Relaxed structures: R-3 Zn2SiO4(21-31) on P63mc CdSe(10-10)

1 cell of Zn2SiO4(21-31) on 4 of CdSe(10-10), with [1-10-1] along [1-21-3]; the film is strained by +0.1% and −4.0% in the plane and +2.3% along its normal. The learned potential PET-MAD placed the film on the substrate, for up to three pairs of terminations. DFT then relaxed up to 6 Å on each side of the interface, with the rest of the substrate held and the rest of the film rigid, and the same atoms of each slab alone.

The interface (48 Cd, 120 O, 48 Se, 30 Si and 60 Zn atoms), relaxed in r2SCAN+rVV10:
306
Lattice="4.3285 7.0487 0 -12.9854 7.0487 0 0 0 56" pbc="T T F"
Se -6.494 4.154 7.082
Se -2.165 4.154 7.082
Se 2.163 4.154 7.082
Se -6.493 11.203 7.082
Cd -10.818 6.535 7.919
Cd -6.49 6.535 7.919
Cd -2.161 6.535 7.919
Cd 2.167 6.535 7.919
Cd -4.328 3.524 8.431
Cd 0 3.524 8.431
Cd -8.657 10.572 8.431
Cd -4.328 10.572 8.431
Se 0.001 0.805 8.55
Se -8.656 7.853 8.55
Se -4.327 7.853 8.55
Se 0.001 7.853 8.55
Se -4.329 4.354 10.984
Se -0.001 4.354 10.984
Se -8.657 11.402 10.984
Se -4.329 11.402 10.984
Cd -8.656 7.003 11.07
Cd -4.328 7.003 11.07
Cd 0.001 7.003 11.07
Cd -8.656 14.052 11.07
Cd -2.164 3.523 12.262
Cd 2.164 3.523 12.262
Se -10.821 7.919 12.262
Se -6.493 7.919 12.262
Se -2.164 7.919 12.262
Se 2.164 7.919 12.262
Cd -6.493 10.571 12.262
Cd -2.164 10.571 12.262
Se -6.493 4.394 14.761
Se -2.164 4.394 14.761
Se 2.164 4.394 14.761
Cd -10.821 7.047 14.761
Cd -6.493 7.047 14.761
Cd -2.164 7.047 14.761
Cd 2.164 7.047 14.761
Se -6.493 11.443 14.761
Se 0 0.87 16.011
Cd -4.329 3.523 16.011
Cd 0 3.523 16.011
Se -8.657 7.919 16.011
Se -4.328 7.919 16.011
Se 0 7.919 16.011
Cd -8.657 10.571 16.011
Cd -4.329 10.571 16.011
Se -4.329 4.394 18.51
Se 0 4.394 18.51
Cd -8.657 7.047 18.51
Cd -4.329 7.047 18.51
Cd 0 7.047 18.51
Cd 4.328 7.047 18.51
Se -8.657 11.443 18.51
Se -4.329 11.443 18.51
Cd -2.164 3.523 19.759
Cd 2.164 3.523 19.759
Se -10.821 7.919 19.759
Se -6.493 7.919 19.759
Se -2.164 7.919 19.759
Se 2.164 7.919 19.759
Cd -6.493 10.571 19.759
Cd -2.164 10.571 19.759
Se -6.493 4.394 22.258
Se -2.164 4.394 22.258
Se 2.164 4.394 22.258
Cd -10.821 7.047 22.258
Cd -6.493 7.047 22.258
Cd -2.164 7.047 22.258
Cd 2.164 7.047 22.258
Se -6.493 11.443 22.258
Se -4.316 7.912 23.347
Se -8.675 8.024 23.434
Cd -4.307 10.534 23.429
Cd -4.323 3.466 23.451
Se -0.013 7.89 23.486
Se 0.024 0.897 23.587
Cd -0.013 3.577 23.592
Cd -8.632 10.714 23.692
Cd -8.969 6.717 25.671
Cd -4.146 6.844 25.711
Se -4.912 11.138 25.859
Se -4.468 4.25 25.972
Se -0.198 4.69 26.112
Cd -12.87 7.149 26.145
Cd -0.156 7.396 26.096
Se -8.457 11.463 26.311
Se -6.549 7.037 26.713
Se -2.163 1.217 26.99
Se -2.459 8.336 27.045
Cd -6.933 4.043 27.052
Cd 2.135 4.332 27.203
Cd -2.362 3.768 27.462
Se -10.596 7.486 27.541
Cd -6.228 9.323 27.696
Zn -6.699 12.391 28.557
O -7.793 5.059 29.013
O -2.545 5.274 29.044
O 1.555 5.751 29.012
O -5.694 10.821 29.089
Zn -0.632 5.849 29.185
Zn -6.275 6.201 29.188
Zn 2.445 7.507 29.247
O -10.797 10.355 29.174
Zn -2.721 8.269 29.434
O -6.33 8.032 29.625
O -0.102 0.889 29.69
O -0.815 7.727 29.691
Zn -9.887 8.794 29.68
Si -4.353 11.14 29.975
Si 1.577 4.487 30.099
O -5.062 4.941 30.128
O -7.861 12.502 30.097
O -0.02 4.398 30.401
Si -3.52 5.462 30.369
O -3.33 9.901 30.36
Si -12.242 7.006 30.654
O -3.591 7.068 30.678
O -8.3 9.379 30.743
O -10.691 7.523 30.868
O 1.492 7.865 30.922
Si -6.99 8.43 31.043
Si -0.108 7.981 31.138
Zn -6.124 3.71 31.337
O 2.483 4.621 31.449
Zn -8.565 11.222 31.406
O -4.896 11.791 31.37
O -2.831 4.706 31.625
O -7.49 7.058 31.796
O -0.434 9.447 31.755
Zn -9.354 6.6 31.904
Zn -0.961 4.968 32.001
O -5.848 9.048 32.018
O -8.563 13.963 32.149
O -0.69 6.89 32.191
Zn -4.213 7.985 32.301
Zn 2.675 7.64 32.408
Zn -3.359 3.242 32.791
Zn -5.798 10.805 32.833
O -6.745 4.311 33.095
O -7.669 11.244 33.162
O -1.711 2.331 33.252
Zn 1.899 4.743 33.328
Zn -6.642 6.236 33.339
O 0.06 4.231 33.428
O -2.895 8.853 33.452
O -4.76 6.589 33.621
O 1.871 6.602 33.81
O -9.979 6.767 33.752
Zn -11.889 7.169 33.756
Zn -1.46 7.625 33.807
Si -0.548 2.94 34.202
Si -3.061 10.307 34.174
O -3.948 4.139 34.371
O -4.654 10.595 34.389
O 0.662 1.881 34.473
O -9.909 10.898 34.58
Si -3.924 5.726 34.726
Si -8.359 11.402 34.658
O -2.375 6.23 34.803
O 0.041 8.198 34.912
O -7.627 6.532 34.996
O -8.333 12.988 35.014
Si -9.22 6.815 35.194
Si 1.258 7.144 35.2
O -1.158 3.483 35.592
Zn -10.848 9.517 35.607
O -2.29 10.337 35.636
Zn -4.695 2.907 35.662
O -7.496 10.554 35.737
O -9.418 8.261 35.914
O 0.673 5.865 36.029
Zn -1.178 5.358 36.058
O 2.412 7.784 36.146
Zn -5.617 10.899 36.053
O -4.617 5.876 36.205
O -9.851 5.76 36.259
Zn -6.452 6.401 36.532
Zn 3.994 6.773 36.616
Zn -1.936 2.462 37.036
Zn -8.053 9.138 36.952
O 1.463 3.102 37.307
O -3.772 2.986 37.362
O -6.472 8.126 37.423
Zn 1.555 5.012 37.512
O -4.735 10.045 37.536
Zn -2.885 10.554 37.509
O -11.955 7.649 37.654
O -9.551 12.406 37.83
O -1.771 5.576 37.931
Zn -3.695 5.953 37.905
O -7.229 5.379 37.976
Zn -10.525 6.394 37.958
Si 0.832 2.048 38.372
Si -5.318 8.767 38.367
O -0.76 2.329 38.571
O -8.711 9.97 38.553
O -4.102 7.713 38.655
Si -4.465 3.137 38.84
O -1.687 9.681 38.763
Si -8.687 11.557 38.908
O -7.138 12.062 38.986
O -9.05 6.981 39.094
O -4.439 4.722 39.196
O 0.595 5.315 39.178
Si -0.998 5.598 39.377
Si -7.833 5.927 39.383
Zn -2.626 8.3 39.79
Zn -9.459 8.739 39.844
O -11.382 9.12 39.818
O -5.921 9.315 39.774
O -3.603 2.288 39.919
O -1.196 7.044 40.096
Zn -1.724 2.633 40.235
O -8.418 4.647 40.211
Zn -5.941 11.19 40.24
O -6.68 6.567 40.328
O -1.628 4.543 40.441
O -9.38 11.707 40.387
Zn 1.77 5.184 40.714
Zn -5.097 5.556 40.798
Zn 0.17 7.921 41.134
Zn -6.699 8.293 41.218
O -8.535 8.817 41.544
O -3.3 8.933 41.49
O 1.75 6.909 41.605
O -0.841 1.779 41.718
Zn 1.009 2.288 41.691
Zn -3.208 10.843 41.694
O -3.732 6.432 41.836
O -5.657 4.14 42.012
Zn -2.303 5.177 42.14
O -6.534 11.408 42.113
Zn -8.458 11.785 42.087
O 0.993 4.162 42.158
Si 2.904 7.55 42.549
Si -3.931 7.879 42.554
O -0.489 8.753 42.736
O -5.524 8.16 42.753
O -8.865 13.544 42.838
O -10.778 8.464 42.945
Si -9.229 8.968 43.022
Si -4.793 3.291 43.091
O -3.244 3.796 43.168
O -0.828 5.764 43.276
O -9.202 10.553 43.379
O -4.168 11.147 43.36
Si 0.389 4.71 43.565
Si -5.761 11.429 43.559
O 2.252 8.088 43.931
Zn -11.738 7.111 44.009
Zn -1.265 7.524 44.026
O -3.175 7.946 44.015
O -8.337 8.121 44.075
O -0.208 3.419 44.341
O -10.295 5.84 44.251
Zn -2.027 2.894 44.415
Zn -6.466 8.444 44.415
O 1.54 5.345 44.495
O -5.475 3.444 44.576
O -6.367 10.367 44.65
Zn -3.018 10.985 44.918
Zn -9.851 11.403 44.972
Zn -8.89 6.684 45.259
Zn 1.439 7.072 45.351
O 0.426 0.78 45.629
O -7.285 5.703 45.663
O -0.358 7.682 45.736
O -5.521 7.542 45.845
Zn 0.691 2.715 45.878
Zn -3.774 8.287 45.919
O -8.433 12.32 45.912
Zn -4.378 3.366 46.147
O -10.409 9.984 46.154
O -2.52 2.901 46.347
Zn -7.144 10.947 46.351
O -3.726 10.111 46.503
Si -8.791 13.725 46.645
Si -6.189 6.31 46.695
O -9.515 7.563 46.833
O 2.59 6.745 46.861
O -5.024 5.139 47.055
O -2.56 7.331 47.143
Si -0.988 7.802 47.261
Si -9.689 9.121 47.334
O -0.138 3.387 47.482
O -8.174 9.73 47.528
O -5.718 11.666 47.48
O -0.893 9.406 47.6
Si -1.718 3.16 47.804
Zn -3.248 5.731 47.785
Zn -10.514 6.397 47.929
Si -4.529 10.589 47.912
O -12.378 6.841 48.094
O -6.789 6.767 48.087
Zn -6.17 3.806 48.287
O -0.144 6.96 48.319
Zn -6.824 8.598 48.283
Zn 1.61 7.471 48.383
Zn 0.523 1.802 48.599
O -2.544 4.274 48.594
O -5.16 9.287 48.566
O -10.581 8.999 48.674
O -1.546 1.819 48.783
O -7.795 4.248 48.887

The strained slab of R-3 Zn2SiO4(21-31) alone (120 O, 30 Si and 60 Zn atoms), relaxed in r2SCAN+rVV10:
210
Lattice="4.3285 7.0487 0 -12.9854 7.0487 0 0 0 33.6" pbc="T T F"
O -5.391 10.426 6.794
O 1.351 5.802 6.9
O -2.593 5.655 7
O -8.026 5.392 7.123
Zn -0.714 5.829 7.091
O -10.65 10.391 7.069
Zn 2.518 7.205 7.278
O -0.057 0.672 7.359
Zn -6.355 6.075 7.389
Zn -7.025 10.856 7.387
O -0.81 7.835 7.578
O -6.399 7.908 7.569
Zn -2.669 8.291 7.73
Si -4.331 11.135 7.772
Si 1.522 4.457 7.873
Zn -9.936 8.937 7.87
O -5.008 4.949 8.148
O -7.955 12.32 8.069
O -0.057 4.237 8.205
O -3.137 10.061 8.201
Si -3.491 5.554 8.337
Si -12.199 6.874 8.415
O -10.628 7.353 8.543
O -8.159 9.535 8.601
O -3.669 7.119 8.818
O 1.54 7.922 8.808
Si -0.065 8.001 9.025
Si -6.995 8.36 8.965
O -5.123 11.61 9.184
Zn -6.035 3.735 9.322
O 2.33 4.707 9.327
O -2.776 4.71 9.534
Zn -8.797 11.309 9.527
Zn -0.89 4.912 9.805
Zn -9.415 6.388 9.756
O -7.664 7.131 9.817
O -0.414 9.41 9.756
O -12.831 6.984 9.939
O -0.631 6.851 10.039
O -5.901 8.966 9.998
Zn 2.691 7.617 10.32
Zn -4.288 7.992 10.399
Zn -3.327 3.276 10.705
Zn -5.84 10.727 10.763
O -6.81 4.319 11.019
O -7.707 11.227 11.096
O -1.731 2.291 11.182
O 0.009 4.216 11.345
Zn 1.826 4.741 11.264
Zn -6.716 6.244 11.258
O -2.882 8.842 11.406
O -4.842 6.559 11.591
Zn -11.922 7.147 11.649
O 1.873 6.596 11.735
O -10.009 6.734 11.656
Zn -1.447 7.565 11.663
Si -0.583 2.922 12.127
Si -3.087 10.301 12.103
O -3.982 4.121 12.294
O -4.688 10.577 12.312
O 0.628 1.863 12.396
O -9.943 10.88 12.504
Si -3.958 5.708 12.649
Si -8.393 11.385 12.581
O -2.409 6.212 12.726
O 0.007 8.18 12.835
O -7.661 6.515 12.919
O -8.367 12.97 12.937
Si -9.254 6.797 13.118
Si 1.224 7.126 13.123
O -1.192 3.465 13.515
Zn -10.882 9.499 13.53
Zn -4.729 2.889 13.585
O -2.324 10.319 13.559
O -7.53 10.537 13.661
O -9.452 8.243 13.837
Zn -1.212 5.34 13.981
O 0.639 5.847 13.952
Zn -5.651 10.881 13.976
O -4.651 5.858 14.128
O 2.378 7.766 14.069
O -9.885 5.742 14.182
Zn -6.486 6.383 14.455
Zn 3.961 6.755 14.539
Zn -8.087 9.12 14.875
Zn -1.97 2.444 14.959
O 1.429 3.084 15.231
O -3.806 2.968 15.285
O -6.506 8.108 15.346
Zn 1.521 4.994 15.435
Zn -2.919 10.536 15.432
O -4.769 10.027 15.459
O -11.989 7.631 15.577
Zn -3.729 5.936 15.828
O -9.584 12.388 15.753
O -7.263 5.361 15.899
O -1.805 5.559 15.854
Zn -10.559 6.376 15.881
Si 0.798 2.03 16.295
Si -5.352 8.749 16.29
O -0.794 2.311 16.494
O -8.745 9.953 16.477
O -4.135 7.695 16.579
O -1.72 9.663 16.686
Si -4.499 3.119 16.763
Si -8.721 11.539 16.832
O -7.172 12.044 16.909
O -9.084 6.963 17.017
O -4.473 4.704 17.12
O 0.561 5.297 17.101
Si -1.032 5.58 17.3
Si -7.867 5.909 17.306
Zn -2.66 8.282 17.713
O -11.416 9.102 17.741
O -5.955 9.297 17.697
O -3.637 2.271 17.843
Zn -9.492 8.721 17.768
O -1.23 7.026 18.02
O -8.452 4.63 18.134
Zn -1.757 2.615 18.159
Zn -5.975 11.172 18.163
O -6.714 6.549 18.251
O -9.414 11.689 18.31
O -1.662 4.525 18.364
Zn 1.736 5.166 18.637
Zn -5.131 5.538 18.721
Zn 0.136 7.903 19.058
Zn -6.733 8.275 19.141
O -3.334 8.915 19.413
O 1.716 6.891 19.528
O -8.569 8.799 19.467
O -0.875 1.761 19.641
Zn 0.975 2.27 19.614
Zn -3.242 10.825 19.617
O -3.766 6.414 19.759
O -5.691 4.122 19.935
O -6.568 11.39 20.037
Zn -8.492 11.767 20.01
O 0.959 4.144 20.081
Zn -2.337 5.159 20.064
Si 2.87 7.532 20.473
Si -3.965 7.861 20.478
O -5.557 8.143 20.677
O -0.523 8.735 20.659
O -8.899 13.526 20.761
O -10.812 8.446 20.868
Si -9.262 8.95 20.946
Si -4.827 3.273 21.014
O -3.278 3.778 21.091
O -0.862 5.746 21.2
O -9.236 10.536 21.302
O -4.202 11.129 21.284
Si 0.355 4.692 21.488
Si -5.795 11.411 21.482
Zn -11.772 7.093 21.933
Zn -1.299 7.506 21.949
O -3.209 7.928 21.939
O 2.218 8.07 21.854
O -8.37 8.103 21.998
O -10.329 5.823 22.174
Zn -2.061 2.876 22.338
O -0.242 3.401 22.264
Zn -6.5 8.426 22.338
O 1.506 5.327 22.418
O -5.509 3.426 22.499
O -6.401 10.35 22.573
Zn -3.052 10.967 22.841
Zn -9.885 11.385 22.895
Zn -8.924 6.666 23.182
Zn 1.405 7.054 23.274
O 0.392 0.762 23.552
O -7.319 5.685 23.587
O -0.392 7.664 23.659
Zn 0.657 2.697 23.801
O -5.554 7.524 23.768
Zn -3.807 8.269 23.842
O -8.467 12.302 23.835
Zn -4.412 3.348 24.07
O -10.443 9.966 24.078
O -2.554 2.883 24.27
Zn -7.178 10.929 24.274
O -3.76 10.093 24.426
Si -6.223 6.292 24.618
Si -8.825 13.707 24.568
O 2.556 6.727 24.784
O -9.549 7.545 24.756
O -5.058 5.121 24.979
O -2.594 7.313 25.066
Si -1.022 7.785 25.185
Si -9.723 9.103 25.257
O -0.172 3.369 25.406
O -5.752 11.648 25.403
O -0.927 9.388 25.523
O -8.208 9.712 25.451
Si -1.752 3.142 25.728
Zn -3.282 5.713 25.708
Si -4.563 10.571 25.835
Zn -10.548 6.379 25.853
O -6.823 6.749 26.01
O -12.412 6.824 26.017
Zn -6.204 3.788 26.21
O -0.178 6.943 26.242
Zn -6.858 8.58 26.206
Zn 1.577 7.454 26.306
Zn 0.489 1.784 26.522
O -2.578 4.256 26.517
O -5.194 9.269 26.489
O -10.615 8.981 26.597
O -1.58 1.801 26.706
O -3.5 11.279 26.81
